Relaxed surfaces of GaNi2Al (Fm-3m)

Miller indices refer to the conventional cell with roughly a = 5.7 Å. A slab's termination, or an adsorbate's site, needn't be the most stable one. Unless it was free, the lattice is the bulk crystal's, which may come from another functional.

A (110) slab (7 Al, 7 Ga and 14 Ni atoms), relaxed in r2SCAN:
28
Lattice="4.0569 0 0 0 5.7373 0 0 0 26.1506" pbc="T T F"
Ga 0 0 6.851
Al 0 2.869 6.918
Ni 2.028 1.415 7.095
Ni 2.028 4.323 7.095
Al 2.028 0 9.019
Ni 0 1.431 9.042
Ga 2.028 2.869 9.004
Ni 0 4.306 9.042
Ni 2.028 1.439 11.031
Ni 2.028 4.299 11.031
Ga 0 0 11.056
Al 0 2.869 11.054
Al 2.028 0 13.075
Ni 0 1.432 13.075
Ga 2.028 2.869 13.075
Ni 0 4.305 13.075
Ga 0 0 15.094
Ni 2.028 1.439 15.119
Al 0 2.869 15.096
Ni 2.028 4.299 15.119
Al 2.028 0 17.131
Ni 0 1.431 17.108
Ga 2.028 2.869 17.147
Ni 0 4.306 17.108
Ni 2.028 1.415 19.055
Ni 2.028 4.323 19.055
Al 0 2.869 19.233
Ga 0 0 19.3

A (331) slab (16 Al, 16 Ga and 32 Ni atoms), relaxed in r2SCAN:
64
Lattice="4.0569 0 0 0 17.6835 0 0 0 24.5098" pbc="T T F"
Al 0 2.698 7.135
Ni 2.028 1.297 7.515
Ga 0 17.613 7.52
Ga 2.028 8.793 7.552
Ni 0 10.038 7.601
Ni 0 7.459 8.095
Ni 2.028 16.33 8.103
Al 2.028 6.047 8.167
Al 0 14.91 8.227
Ni 0 4.724 8.632
Ni 2.028 13.587 8.724
Ga 2.028 3.312 8.838
Ga 0 12.146 8.753
Ni 2.028 10.78 9.2
Ni 0 1.854 9.404
Al 2.028 0.457 9.691
Al 0 9.299 9.711
Ni 2.028 7.887 9.978
Ni 0 16.747 9.994
Ga 0 6.524 10.29
Ga 2.028 15.362 10.297
Ni 2.028 5.11 10.556
Ni 0 13.928 10.607
Al 0 3.734 10.914
Al 2.028 12.545 10.913
Ni 0 11.195 11.249
Ni 2.028 2.332 11.264
Ga 0 0.918 11.648
Ga 2.028 9.797 11.556
Ni 0 8.386 11.961
Ni 2.028 17.209 11.956
Al 2.028 6.991 12.251
Al 0 15.811 12.259
Ni 2.028 14.416 12.549
Ni 0 5.593 12.554
Ga 2.028 4.201 12.862
Ga 0 13.005 12.954
Ni 0 2.787 13.246
Ni 2.028 11.607 13.261
Al 2.028 1.385 13.596
Al 0 10.257 13.597
Ni 2.028 8.875 13.903
Ni 0 0.009 13.954
Ga 0 7.44 14.213
Ga 2.028 16.279 14.22
Ni 2.028 6.056 14.516
Ni 0 14.915 14.532
Al 0 4.662 14.819
Al 2.028 13.503 14.799
Ni 2.028 3.265 15.106
Ni 0 12.022 15.31
Ga 0 1.807 15.672
Ni 0 9.215 15.786
Ga 2.028 10.656 15.757
Ni 2.028 0.395 15.877
Al 2.028 7.892 16.283
Al 0 16.756 16.343
Ni 0 6.472 16.407
Ni 2.028 15.343 16.415
Ni 2.028 12.764 16.909
Ni 0 3.822 16.994
Ga 2.028 5.19 16.99
Ga 0 14.009 16.958
Al 2.028 2.421 17.374

A (211) slab (9 Al, 9 Ga and 18 Ni atoms), relaxed in r2SCAN:
36
Lattice="4.0569 0 0 0 9.9372 0 0 0 23.3489" pbc="T T F"
Al 0 1.671 7.031
Ga 0 6.664 6.984
Ni 0 4.252 7.206
Ni 0 9.173 7.196
Ga 2.028 3.29 7.952
Al 2.028 8.258 8.014
Ni 2.028 0.79 8.13
Ni 2.028 5.758 8.15
Ni 0 2.52 9.34
Ni 0 7.475 9.347
Ga 0 0.026 9.383
Al 0 4.994 9.389
Al 2.028 1.648 10.472
Ni 2.028 4.105 10.51
Ga 2.028 6.607 10.478
Ni 2.028 9.075 10.502
Ni 0 0.826 11.669
Ga 0 3.312 11.674
Ni 0 5.799 11.68
Al 0 8.281 11.674
Ni 2.028 2.519 12.839
Ni 2.028 7.487 12.847
Ga 2.028 0.018 12.871
Al 2.028 4.977 12.877
Al 0 1.631 13.96
Ni 0 4.105 14.009
Ga 0 6.599 13.966
Ni 0 9.087 14.001
Ni 2.028 0.867 15.199
Ni 2.028 5.835 15.219
Al 2.028 8.304 15.335
Ga 2.028 3.334 15.397
Ni 0 2.373 16.143
Ni 0 7.389 16.153
Al 0 4.954 16.318
Ga 0 9.898 16.365
